Relaxed structures from a DFT study of an adlayer of WCp on Si-terminated tetragonal WSi2(112)

They can include metastable forms and reference structures, such as a clean host or a free molecule. Learned potentials proposed many of the starting structures, and made any amorphous part.

A slab (C15H15Si60W27), relaxed in rev-vdW-DF2 with the first 48 atoms held:
117
Lattice="12.8777 0 0 -3.2607 9.6582 0 0 0 27.5" pbc="T T F"
Si 3.079 3.092 6
Si 9.518 3.092 6
Si -0.154 6.311 6
Si 6.285 6.311 6
Si 3.051 9.531 6
Si 9.49 9.531 6
Si 5.51 2.3 6.67
Si 11.949 2.3 6.67
Si 2.276 5.519 6.67
Si 8.715 5.519 6.67
Si -0.957 8.739 6.67
Si 5.482 8.739 6.67
W 1.479 1.485 7.322
W 7.918 1.485 7.322
W 4.685 4.705 7.322
W 11.124 4.705 7.322
W 1.451 7.924 7.322
W 7.89 7.924 7.322
Si 3.887 0.671 7.973
Si 10.326 0.671 7.973
Si 0.654 3.89 7.973
Si 7.093 3.89 7.973
Si 3.86 7.109 7.973
Si 10.299 7.109 7.973
Si 3.085 3.098 8.643
Si 9.524 3.098 8.643
Si -0.148 6.317 8.643
Si 6.29 6.317 8.643
Si 3.057 9.537 8.643
Si 9.496 9.537 8.643
W 5.493 2.283 9.294
W 11.932 2.283 9.294
W 2.26 5.503 9.294
W 8.699 5.503 9.294
W -0.973 8.722 9.294
W 5.465 8.722 9.294
Si 1.462 1.468 9.946
Si 7.901 1.468 9.946
Si 4.668 4.688 9.946
Si 11.107 4.688 9.946
Si 1.435 7.907 9.946
Si 7.874 7.907 9.946
Si 3.893 0.676 10.616
Si 10.332 0.676 10.616
Si 0.66 3.896 10.616
Si 7.099 3.896 10.616
Si 3.866 7.115 10.616
Si 10.304 7.115 10.616
W 3.063 3.101 11.24
W 9.523 3.099 11.268
W -0.137 6.301 11.255
W 6.278 6.3 11.273
W 3.061 9.54 11.344
W 9.479 9.527 11.316
Si 5.48 2.308 11.856
Si 11.924 2.304 11.88
Si 2.273 5.502 11.935
Si 8.708 5.503 11.876
Si -0.967 8.712 11.866
Si 5.461 8.704 11.907
Si 4.653 4.693 12.625
Si 1.448 7.892 12.617
Si 7.859 7.899 12.61
Si 1.473 1.477 12.687
Si 7.931 1.491 12.722
Si 11.098 4.678 12.773
W 3.886 0.692 13.143
W 10.338 0.692 13.185
W 0.678 3.915 13.188
W 7.119 3.926 13.175
W 3.886 7.103 13.238
W 10.325 7.115 13.176
Si 3.036 3.024 13.897
Si 9.509 3.067 13.894
Si -0.196 6.266 13.937
Si 3.004 9.498 14.04
Si 9.484 9.513 13.988
Si 6.2 6.223 14.182
Si 5.565 2.317 14.282
Si -0.89 8.754 14.324
Si -0.766 2.286 14.358
Si 8.67 5.644 14.359
Si 5.592 8.723 14.395
Si 2.331 5.561 14.542
W 4.652 4.503 15.213
W 1.368 7.941 15.184
W 7.93 7.958 15.201
H 12.638 0.553 16.733
H 3.7 2.085 16.836
H -2.424 7.727 16.849
H 5.317 0.701 16.886
H 6.388 2.596 16.945
C 8.838 9.283 16.913
C 4.175 3.047 16.999
C 5.58 3.319 17.038
C 9.41 7.978 17.004
C 1.708 9.342 17.006
H -0.529 9.542 17.048
H 9.982 0.323 17.145
H 3.641 8.232 17.148
C 0.352 8.904 17.075
C 7.436 9.162 17.141
C 3.485 4.265 17.224
C 2.554 8.202 17.158
H 2.405 4.327 17.301
C 5.755 4.709 17.272
C 1.714 7.059 17.33
C 8.369 7.052 17.317
C 0.358 7.485 17.26
H 6.709 5.208 17.359
C 4.462 5.306 17.383
H -0.509 6.838 17.365
C 7.143 7.783 17.39
H 8.519 5.994 17.508
H 2.027 6.055 17.559
H 4.261 6.344 17.614
H 6.165 7.384 17.636

A slab (C15H15Si60W27), relaxed in rev-vdW-DF2 with the first 48 atoms held:
117
Lattice="12.8777 0 0 -3.2607 9.6582 0 0 0 27.5" pbc="T T F"
Si 3.079 3.092 6
Si 9.518 3.092 6
Si -0.154 6.311 6
Si 6.285 6.311 6
Si 3.051 9.531 6
Si 9.49 9.531 6
Si 5.51 2.3 6.67
Si 11.949 2.3 6.67
Si 2.276 5.519 6.67
Si 8.715 5.519 6.67
Si -0.957 8.739 6.67
Si 5.482 8.739 6.67
W 1.479 1.485 7.322
W 7.918 1.485 7.322
W 4.685 4.705 7.322
W 11.124 4.705 7.322
W 1.451 7.924 7.322
W 7.89 7.924 7.322
Si 3.887 0.671 7.973
Si 10.326 0.671 7.973
Si 0.654 3.89 7.973
Si 7.093 3.89 7.973
Si 3.86 7.109 7.973
Si 10.299 7.109 7.973
Si 3.085 3.098 8.643
Si 9.524 3.098 8.643
Si -0.148 6.317 8.643
Si 6.29 6.317 8.643
Si 3.057 9.537 8.643
Si 9.496 9.537 8.643
W 5.493 2.283 9.294
W 11.932 2.283 9.294
W 2.26 5.503 9.294
W 8.699 5.503 9.294
W -0.973 8.722 9.294
W 5.465 8.722 9.294
Si 1.462 1.468 9.946
Si 7.901 1.468 9.946
Si 4.668 4.688 9.946
Si 11.107 4.688 9.946
Si 1.435 7.907 9.946
Si 7.874 7.907 9.946
Si 3.893 0.676 10.616
Si 10.332 0.676 10.616
Si 0.66 3.896 10.616
Si 7.099 3.896 10.616
Si 3.866 7.115 10.616
Si 10.304 7.115 10.616
W 3.044 9.546 11.243
W 9.497 9.514 11.238
W 3.071 3.083 11.293
W 9.526 3.095 11.324
W -0.155 6.325 11.299
W 6.277 6.31 11.309
Si 11.945 2.276 11.874
Si 2.262 5.499 11.871
Si 8.695 5.493 11.894
Si -0.963 8.737 11.868
Si 5.457 8.738 11.853
Si 5.485 2.286 11.956
Si 1.454 1.461 12.605
Si 7.879 1.488 12.618
Si 4.68 4.675 12.629
Si 1.438 7.922 12.731
Si 7.869 7.911 12.687
Si 11.119 4.685 12.767
W 10.356 0.673 13.149
W 3.862 7.151 13.148
W 3.912 0.685 13.201
W 0.683 3.897 13.191
W 7.099 3.908 13.225
W 10.308 7.13 13.181
Si -0.168 6.28 13.906
Si 2.993 9.501 13.95
Si 9.412 9.467 13.901
Si 9.489 3.047 14.03
Si 6.254 6.309 13.975
Si 3.04 3.016 14.158
Si 12.012 2.289 14.346
Si 2.375 5.51 14.327
Si -0.953 8.812 14.332
Si 5.468 8.821 14.296
Si 8.724 5.641 14.377
Si 5.579 2.401 14.589
W 1.381 1.387 15.186
W 7.943 1.407 15.189
W 4.653 4.822 15.224
H 5.606 7.418 16.532
C 5.206 6.449 16.816
H 2.99 6.783 16.918
H 6.783 9.65 16.921
C 9.179 0.641 17.039
H 10.066 2.711 16.972
H 7.082 5.288 17.014
C 3.84 6.112 17.02
H 9.676 8.968 17.026
C 0.64 0.228 17.085
C 2.068 0.31 17.15
C 0.123 1.556 17.148
C 9.198 2.063 17.063
C 5.998 5.296 17.084
C 7.82 0.211 17.206
C 2.436 1.687 17.225
H 11.951 1.825 17.21
C 1.229 2.463 17.215
C 7.858 2.515 17.226
H -0.507 9.124 17.182
C 7.004 1.368 17.326
H 3.451 2.067 17.269
H 1.136 3.544 17.253
H 7.568 3.551 17.293
H 4.209 8.846 17.279
C 3.788 4.742 17.421
H 5.933 1.351 17.505
C 5.119 4.239 17.467
H 2.895 4.207 17.711
H 5.405 3.255 17.813

A slab (C20H20Si60W28), relaxed in rev-vdW-DF2 with the first 48 atoms held:
128
Lattice="12.8777 0 0 -3.2607 9.6582 0 0 0 27.5" pbc="T T F"
Si 3.079 3.092 6
Si 9.518 3.092 6
Si -0.154 6.311 6
Si 6.285 6.311 6
Si 3.051 9.531 6
Si 9.49 9.531 6
Si 5.51 2.3 6.67
Si 11.949 2.3 6.67
Si 2.276 5.519 6.67
Si 8.715 5.519 6.67
Si -0.957 8.739 6.67
Si 5.482 8.739 6.67
W 1.479 1.485 7.322
W 7.918 1.485 7.322
W 4.685 4.705 7.322
W 11.124 4.705 7.322
W 1.451 7.924 7.322
W 7.89 7.924 7.322
Si 3.887 0.671 7.973
Si 10.326 0.671 7.973
Si 0.654 3.89 7.973
Si 7.093 3.89 7.973
Si 3.86 7.109 7.973
Si 10.299 7.109 7.973
Si 3.085 3.098 8.643
Si 9.524 3.098 8.643
Si -0.148 6.317 8.643
Si 6.29 6.317 8.643
Si 3.057 9.537 8.643
Si 9.496 9.537 8.643
W 5.493 2.283 9.294
W 11.932 2.283 9.294
W 2.26 5.503 9.294
W 8.699 5.503 9.294
W -0.973 8.722 9.294
W 5.465 8.722 9.294
Si 1.462 1.468 9.946
Si 7.901 1.468 9.946
Si 4.668 4.688 9.946
Si 11.107 4.688 9.946
Si 1.435 7.907 9.946
Si 7.874 7.907 9.946
Si 3.893 0.676 10.616
Si 10.332 0.676 10.616
Si 0.66 3.896 10.616
Si 7.099 3.896 10.616
Si 3.866 7.115 10.616
Si 10.304 7.115 10.616
W 3.076 3.097 11.232
W 9.515 3.097 11.232
W -0.153 6.306 11.28
W 6.285 6.306 11.28
W 3.048 9.535 11.323
W 9.487 9.535 11.323
Si 5.484 2.306 11.865
Si 11.923 2.306 11.865
Si 2.261 5.498 11.947
Si 8.7 5.498 11.947
Si -0.977 8.707 11.889
Si 5.462 8.707 11.889
Si 4.652 4.696 12.62
Si 11.091 4.696 12.62
Si 1.443 7.895 12.617
Si 7.882 7.895 12.617
Si 1.48 1.497 12.682
Si 7.919 1.497 12.682
W 3.881 0.699 13.153
W 10.319 0.699 13.153
W 0.68 3.909 13.174
W 7.119 3.909 13.174
W 3.875 7.108 13.221
W 10.313 7.108 13.221
Si 3.011 3.044 13.929
Si 9.45 3.043 13.929
Si 3.033 9.521 13.972
Si 9.472 9.521 13.972
Si -0.19 6.235 14.132
Si 6.249 6.235 14.132
Si 5.556 2.337 14.303
Si 11.995 2.337 14.303
Si -0.884 8.745 14.35
Si 5.555 8.744 14.35
Si 2.339 5.603 14.556
Si 8.778 5.603 14.556
W 4.665 4.55 15.197
W 11.104 4.55 15.197
W 1.428 8.031 15.193
W 7.867 8.031 15.193
H 0.172 0.296 16.637
H 6.61 0.297 16.637
H 3.957 0.947 16.565
H 10.397 0.947 16.565
C 2.506 9.299 16.842
C 8.945 9.299 16.842
C 1.123 9.651 16.844
C 7.563 9.65 16.844
H -0.68 2.235 16.993
H 5.758 2.235 16.994
C 5.293 3.213 17.013
C 11.733 3.213 17.013
H 0.634 4.569 16.97
H 7.073 4.569 16.971
C 3.895 3.49 17.143
C 10.335 3.489 17.144
C -0.441 4.456 17.071
C 5.997 4.455 17.071
H 3.083 2.765 17.152
H 9.523 2.765 17.153
C 2.602 7.926 17.201
C 9.041 7.925 17.2
C 0.369 8.505 17.239
C 6.808 8.504 17.24
C 3.742 4.894 17.327
C 10.181 4.893 17.327
C -1.403 5.495 17.282
C 5.035 5.495 17.283
H 3.525 7.374 17.291
H 9.964 7.373 17.29
H -1.174 6.543 17.409
H 5.264 6.543 17.409
H -0.706 8.499 17.402
H 5.734 8.499 17.402
H 2.802 5.391 17.527
H 9.242 5.39 17.527
C 1.283 7.433 17.46
C 7.722 7.433 17.46
H 1.03 6.451 17.84
H 7.469 6.45 17.84

A slab (C20H20Si60W28), relaxed in rev-vdW-DF2 with the first 48 atoms held:
128
Lattice="12.8777 0 0 -3.2607 9.6582 0 0 0 27.5" pbc="T T F"
Si 3.079 3.092 6
Si 9.518 3.092 6
Si -0.154 6.311 6
Si 6.285 6.311 6
Si 3.051 9.531 6
Si 9.49 9.531 6
Si 5.51 2.3 6.67
Si 11.949 2.3 6.67
Si 2.276 5.519 6.67
Si 8.715 5.519 6.67
Si -0.957 8.739 6.67
Si 5.482 8.739 6.67
W 1.479 1.485 7.322
W 7.918 1.485 7.322
W 4.685 4.705 7.322
W 11.124 4.705 7.322
W 1.451 7.924 7.322
W 7.89 7.924 7.322
Si 3.887 0.671 7.973
Si 10.326 0.671 7.973
Si 0.654 3.89 7.973
Si 7.093 3.89 7.973
Si 3.86 7.109 7.973
Si 10.299 7.109 7.973
Si 3.085 3.098 8.643
Si 9.524 3.098 8.643
Si -0.148 6.317 8.643
Si 6.29 6.317 8.643
Si 3.057 9.537 8.643
Si 9.496 9.537 8.643
W 5.493 2.283 9.294
W 11.932 2.283 9.294
W 2.26 5.503 9.294
W 8.699 5.503 9.294
W -0.973 8.722 9.294
W 5.465 8.722 9.294
Si 1.462 1.468 9.946
Si 7.901 1.468 9.946
Si 4.668 4.688 9.946
Si 11.107 4.688 9.946
Si 1.435 7.907 9.946
Si 7.874 7.907 9.946
Si 3.893 0.676 10.616
Si 10.332 0.676 10.616
Si 0.66 3.896 10.616
Si 7.099 3.896 10.616
Si 3.866 7.115 10.616
Si 10.304 7.115 10.616
W -0.157 6.317 11.23
W 6.282 6.317 11.23
W 3.078 3.094 11.326
W 9.517 3.094 11.326
W 3.054 9.524 11.282
W 9.493 9.524 11.282
Si 5.49 2.265 11.892
Si 11.929 2.265 11.892
Si 2.253 5.525 11.857
Si 8.692 5.525 11.857
Si -0.97 8.718 11.948
Si 5.468 8.718 11.948
Si 1.474 1.453 12.626
Si 7.913 1.453 12.626
Si 1.423 7.918 12.621
Si 7.861 7.918 12.62
Si 4.687 4.714 12.681
Si 11.125 4.714 12.681
W 0.651 3.918 13.147
W 7.089 3.918 13.147
W 3.906 0.667 13.225
W 10.345 0.667 13.225
W 3.89 7.127 13.172
W 10.329 7.127 13.172
Si -0.216 6.262 13.919
Si 6.222 6.262 13.919
Si 3.057 3.08 13.98
Si 9.496 3.079 13.98
Si 3.016 9.451 14.149
Si 9.455 9.451 14.149
Si 2.314 5.561 14.283
Si 8.753 5.561 14.283
Si 5.593 2.314 14.351
Si 12.031 2.314 14.351
Si -0.893 8.814 14.557
Si 5.546 8.815 14.556
W 1.459 1.578 15.21
W 7.897 1.578 15.211
W 1.433 7.772 15.199
W 7.871 7.772 15.198
H 2.463 4.119 16.559
H 8.897 4.121 16.559
C 2.052 3.154 16.831
C 8.487 3.156 16.831
H 6.272 3.52 16.95
H 3.9 1.921 16.978
H 10.337 1.926 16.98
C 0.68 2.841 17.036
C 7.115 2.841 17.035
H -0.163 3.521 16.951
H 0.554 5.447 17.013
H 6.988 5.45 17.015
H 3.234 5.98 16.975
H 9.669 5.979 16.977
C 2.819 1.975 17.069
C 9.255 1.978 17.07
C 1.022 6.422 17.085
C 7.457 6.424 17.086
C 2.426 6.702 17.058
C 8.861 6.702 17.059
C 2.603 8.102 17.193
C 9.04 8.102 17.193
H -2.884 8.614 17.182
H 3.555 8.615 17.182
C 0.332 7.651 17.255
C 6.769 7.654 17.254
C 1.31 8.699 17.311
C 7.748 8.701 17.31
C 1.917 0.935 17.443
C 8.355 0.937 17.444
C 0.597 1.468 17.411
C 7.034 1.468 17.412
H -0.744 7.735 17.369
H 5.693 7.739 17.367
H 4.364 0.09 17.461
H 10.803 0.093 17.457
H 6.128 0.949 17.691
H -0.31 0.95 17.691
H -1.075 9.602 17.779
H 5.365 9.605 17.782

A slab (C20H20Si60W28), relaxed in rev-vdW-DF2 with the first 48 atoms held:
128
Lattice="12.8777 0 0 -3.2607 9.6582 0 0 0 27.5" pbc="T T F"
Si 3.079 3.092 6
Si 9.518 3.092 6
Si -0.154 6.311 6
Si 6.285 6.311 6
Si 3.051 9.531 6
Si 9.49 9.531 6
Si 5.51 2.3 6.67
Si 11.949 2.3 6.67
Si 2.276 5.519 6.67
Si 8.715 5.519 6.67
Si -0.957 8.739 6.67
Si 5.482 8.739 6.67
W 1.479 1.485 7.322
W 7.918 1.485 7.322
W 4.685 4.705 7.322
W 11.124 4.705 7.322
W 1.451 7.924 7.322
W 7.89 7.924 7.322
Si 3.887 0.671 7.973
Si 10.326 0.671 7.973
Si 0.654 3.89 7.973
Si 7.093 3.89 7.973
Si 3.86 7.109 7.973
Si 10.299 7.109 7.973
Si 3.085 3.098 8.643
Si 9.524 3.098 8.643
Si -0.148 6.317 8.643
Si 6.29 6.317 8.643
Si 3.057 9.537 8.643
Si 9.496 9.537 8.643
W 5.493 2.283 9.294
W 11.932 2.283 9.294
W 2.26 5.503 9.294
W 8.699 5.503 9.294
W -0.973 8.722 9.294
W 5.465 8.722 9.294
Si 1.462 1.468 9.946
Si 7.901 1.468 9.946
Si 4.668 4.688 9.946
Si 11.107 4.688 9.946
Si 1.435 7.907 9.946
Si 7.874 7.907 9.946
Si 3.893 0.676 10.616
Si 10.332 0.676 10.616
Si 0.66 3.896 10.616
Si 7.099 3.896 10.616
Si 3.866 7.115 10.616
Si 10.304 7.115 10.616
W 3.048 9.536 11.23
W 9.486 9.536 11.231
W 3.081 3.086 11.282
W 9.52 3.086 11.283
W -0.156 6.314 11.325
W 6.283 6.314 11.326
Si 5.495 2.279 11.948
Si 11.934 2.279 11.948
Si 2.256 5.485 11.891
Si 8.694 5.484 11.892
Si -0.981 8.744 11.856
Si 5.458 8.744 11.857
Si 1.449 1.478 12.62
Si 7.887 1.478 12.621
Si 4.678 4.673 12.627
Si 11.117 4.673 12.626
Si 1.451 7.933 12.684
Si 7.89 7.933 12.681
W 3.855 7.137 13.147
W 10.294 7.137 13.148
W 3.916 0.688 13.17
W 10.354 0.687 13.172
W 0.672 3.886 13.225
W 7.11 3.886 13.226
Si 2.985 9.482 13.921
Si 9.425 9.482 13.921
Si -0.178 6.298 13.98
Si 6.261 6.298 13.981
Si 3.041 3.013 14.147
Si 9.479 3.013 14.146
Si -0.92 8.78 14.282
Si 5.516 8.783 14.282
Si 2.355 5.536 14.352
Si 8.795 5.535 14.353
Si 5.571 2.375 14.558
Si 12.012 2.374 14.557
W 1.459 1.331 15.2
W 7.896 1.333 15.2
W 4.661 4.798 15.211
W 11.102 4.794 15.21
H -0.746 7.323 16.568
H 5.668 7.336 16.563
C -1.167 6.361 16.835
C 5.255 6.372 16.834
H 0.669 5.108 16.972
H 7.101 5.135 16.978
C 3.882 6.06 17.038
C 10.337 6.059 17.04
H 3.041 6.742 16.952
H 9.5 6.746 16.956
H -2.653 8.651 17.013
H 3.771 8.664 17.024
H 0.019 9.204 16.958
H 6.446 9.203 16.966
C 2.467 0.261 17.05
C 8.898 0.265 17.056
C -0.411 5.174 17.067
C 6.02 5.192 17.07
C -2.195 9.63 17.084
C 4.234 9.641 17.091
C 2.636 1.661 17.189
C 9.073 1.666 17.188
H 3.584 2.182 17.173
H 10.024 2.182 17.167
C 0.368 1.196 17.262
C 6.803 1.211 17.262
C 1.339 2.25 17.318
C 7.779 2.261 17.313
H 5.728 1.293 17.382
H 12.17 1.273 17.381
C -1.322 4.141 17.439
C 5.117 4.152 17.443
C 3.798 4.687 17.411
C 10.241 4.686 17.411
H 1.128 3.296 17.479
H 7.572 3.31 17.463
H 2.89 4.17 17.692
H 9.33 4.177 17.692
H -1.061 3.147 17.772
H 5.385 3.161 17.778

A slab (C20H20Si60W28), relaxed in rev-vdW-DF2 with the first 48 atoms held:
128
Lattice="12.8777 0 0 -3.2607 9.6582 0 0 0 27.5" pbc="T T F"
Si 3.079 3.092 6
Si 9.518 3.092 6
Si -0.154 6.311 6
Si 6.285 6.311 6
Si 3.051 9.531 6
Si 9.49 9.531 6
Si 5.51 2.3 6.67
Si 11.949 2.3 6.67
Si 2.276 5.519 6.67
Si 8.715 5.519 6.67
Si -0.957 8.739 6.67
Si 5.482 8.739 6.67
W 1.479 1.485 7.322
W 7.918 1.485 7.322
W 4.685 4.705 7.322
W 11.124 4.705 7.322
W 1.451 7.924 7.322
W 7.89 7.924 7.322
Si 3.887 0.671 7.973
Si 10.326 0.671 7.973
Si 0.654 3.89 7.973
Si 7.093 3.89 7.973
Si 3.86 7.109 7.973
Si 10.299 7.109 7.973
Si 3.085 3.098 8.643
Si 9.524 3.098 8.643
Si -0.148 6.317 8.643
Si 6.29 6.317 8.643
Si 3.057 9.537 8.643
Si 9.496 9.537 8.643
W 5.493 2.283 9.294
W 11.932 2.283 9.294
W 2.26 5.503 9.294
W 8.699 5.503 9.294
W -0.973 8.722 9.294
W 5.465 8.722 9.294
Si 1.462 1.468 9.946
Si 7.901 1.468 9.946
Si 4.668 4.688 9.946
Si 11.107 4.688 9.946
Si 1.435 7.907 9.946
Si 7.874 7.907 9.946
Si 3.893 0.676 10.616
Si 10.332 0.676 10.616
Si 0.66 3.896 10.616
Si 7.099 3.896 10.616
Si 3.866 7.115 10.616
Si 10.304 7.115 10.616
W 3.048 9.536 11.231
W 9.486 9.536 11.231
W 3.081 3.086 11.283
W 9.52 3.085 11.283
W -0.157 6.314 11.326
W 6.283 6.313 11.326
Si 5.495 2.279 11.949
Si 11.934 2.279 11.949
Si 2.256 5.485 11.891
Si 8.695 5.484 11.893
Si -0.981 8.745 11.857
Si 5.458 8.744 11.857
Si 1.448 1.478 12.621
Si 7.887 1.478 12.621
Si 4.678 4.674 12.627
Si 11.117 4.672 12.626
Si 1.452 7.933 12.683
Si 7.889 7.933 12.682
W 3.855 7.138 13.148
W 10.293 7.136 13.149
W 3.915 0.688 13.17
W 10.355 0.687 13.172
W 0.672 3.886 13.226
W 7.109 3.886 13.225
Si 2.985 9.482 13.922
Si 9.426 9.482 13.921
Si -0.18 6.299 13.979
Si 6.262 6.298 13.982
Si 3.041 3.013 14.147
Si 9.479 3.014 14.146
Si -0.92 8.779 14.281
Si 5.515 8.784 14.283
Si 2.355 5.536 14.352
Si 8.793 5.535 14.356
Si 5.571 2.377 14.559
Si 12.012 2.376 14.56
W 1.46 1.33 15.201
W 7.895 1.335 15.201
W 4.66 4.799 15.213
W 11.102 4.796 15.212
H -0.721 7.318 16.568
H 5.659 7.342 16.563
C -1.152 6.36 16.836
C 5.248 6.377 16.834
H 3.033 6.743 16.949
C 2.474 0.259 17.048
H 0.673 5.091 16.969
H 7.098 5.145 16.985
C 3.876 6.063 17.038
C 10.349 6.07 17.041
H 9.517 6.762 16.953
H -2.643 8.645 17.007
H 3.777 8.669 17.038
H 0.028 9.203 16.952
H 6.451 9.214 16.967
C 8.902 0.275 17.058
C -0.406 5.166 17.068
C 6.016 5.199 17.074
C -2.187 9.625 17.083
C 4.239 9.648 17.098
C 2.64 1.659 17.19
C 9.074 1.676 17.186
H 3.587 2.182 17.174
H 10.024 2.194 17.159
C 0.374 1.188 17.268
C 6.806 1.217 17.266
C 1.342 2.244 17.324
C 7.78 2.269 17.311
H 5.73 1.298 17.385
H 12.176 1.263 17.393
C -1.326 4.141 17.442
C 5.115 4.159 17.447
C 3.794 4.69 17.413
C 10.242 4.698 17.415
H 1.128 3.29 17.489
H 7.571 3.319 17.457
H 2.887 4.171 17.69
H 9.326 4.197 17.696
H 11.804 3.146 17.778
H 5.385 3.169 17.785

A slab (C25H25Si60W29), relaxed in rev-vdW-DF2 with the first 48 atoms held:
139
Lattice="12.8777 0 0 -3.2607 9.6582 0 0 0 27.5" pbc="T T F"
Si 3.079 3.092 6
Si 9.518 3.092 6
Si -0.154 6.311 6
Si 6.285 6.311 6
Si 3.051 9.531 6
Si 9.49 9.531 6
Si 5.51 2.3 6.67
Si 11.949 2.3 6.67
Si 2.276 5.519 6.67
Si 8.715 5.519 6.67
Si -0.957 8.739 6.67
Si 5.482 8.739 6.67
W 1.479 1.485 7.322
W 7.918 1.485 7.322
W 4.685 4.705 7.322
W 11.124 4.705 7.322
W 1.451 7.924 7.322
W 7.89 7.924 7.322
Si 3.887 0.671 7.973
Si 10.326 0.671 7.973
Si 0.654 3.89 7.973
Si 7.093 3.89 7.973
Si 3.86 7.109 7.973
Si 10.299 7.109 7.973
Si 3.085 3.098 8.643
Si 9.524 3.098 8.643
Si -0.148 6.317 8.643
Si 6.29 6.317 8.643
Si 3.057 9.537 8.643
Si 9.496 9.537 8.643
W 5.493 2.283 9.294
W 11.932 2.283 9.294
W 2.26 5.503 9.294
W 8.699 5.503 9.294
W -0.973 8.722 9.294
W 5.465 8.722 9.294
Si 1.462 1.468 9.946
Si 7.901 1.468 9.946
Si 4.668 4.688 9.946
Si 11.107 4.688 9.946
Si 1.435 7.907 9.946
Si 7.874 7.907 9.946
Si 3.893 0.676 10.616
Si 10.332 0.676 10.616
Si 0.66 3.896 10.616
Si 7.099 3.896 10.616
Si 3.866 7.115 10.616
Si 10.304 7.115 10.616
W -0.151 6.32 11.231
W 3.067 3.093 11.276
W 9.522 3.094 11.31
W 6.275 6.308 11.265
W 3.054 9.535 11.281
W 9.488 9.519 11.274
Si 5.481 2.273 11.94
Si 11.941 2.268 11.87
Si 2.256 5.517 11.926
Si 8.687 5.517 11.86
Si -0.971 8.731 11.94
Si 5.458 8.707 11.965
Si 1.473 1.467 12.619
Si 7.905 1.464 12.613
Si 4.669 4.697 12.579
Si 1.435 7.921 12.605
Si 7.869 7.919 12.625
Si 11.136 4.721 12.682
W 0.661 3.927 13.15
W 3.896 0.692 13.207
W 10.347 0.661 13.198
W 7.088 3.897 13.172
W 3.873 7.117 13.198
W 10.32 7.135 13.152
Si 9.501 3.075 13.939
Si -0.218 6.279 13.923
Si 3.064 3.079 14.022
Si 6.242 6.263 14.01
Si 3.022 9.474 14.109
Si 9.449 9.47 14.145
Si 11.998 2.324 14.297
Si 8.788 5.535 14.281
Si 5.586 2.34 14.495
Si 2.342 5.57 14.475
Si -0.942 8.887 14.505
Si 5.601 8.782 14.575
W 4.688 4.701 15.149
W 7.981 1.532 15.183
W 1.367 1.651 15.22
W 7.974 7.725 15.237
W 1.353 7.858 15.16
H 4.92 6.355 16.449
H 10.141 3.296 16.506
H 0.14 4.156 16.515
H 5.424 3.503 16.552
H -2.305 7.975 16.714
H 10.302 0.616 16.753
C 9.323 2.623 16.758
C 0.675 3.263 16.823
H 2.805 3.913 16.77
H 9.564 5.483 16.762
C 2.079 3.129 16.929
H 7.563 3.989 16.938
C 8.998 6.4 16.909
C 9.545 7.714 16.94
H 5.127 0.419 17.04
C 9.429 1.218 16.953
C 7.972 2.994 17.01
H 3.598 7.996 17.035
C 2.522 7.927 17.099
C 0.289 8.485 17.14
C 1.606 9.028 17.104
C 0.089 2.014 17.179
H -0.455 6.371 17.2
C 7.616 6.494 17.242
C 1.761 6.716 17.159
C 0.383 7.063 17.153
H -0.624 9.053 17.192
C 2.381 1.803 17.337
H 11.901 1.843 17.275
C 5.036 4.227 17.34
C 4.688 5.631 17.274
H 2.167 5.724 17.288
H 6.92 5.674 17.349
C 8.502 8.607 17.338
C 8.155 0.727 17.378
C 7.257 1.826 17.41
C 1.146 1.11 17.506
C 7.311 7.852 17.515
H 3.373 1.431 17.558
H 8.62 9.652 17.562
H 4.669 9.376 17.694
H 6.236 1.8 17.761
H 1.022 0.121 17.926
H 6.358 8.218 17.875
C 4.409 6.042 18.592
C 4.912 3.81 18.677
H 4.135 7.044 18.909
H 5.034 2.799 19.057
C 4.541 4.93 19.44
H 4.343 4.927 20.51
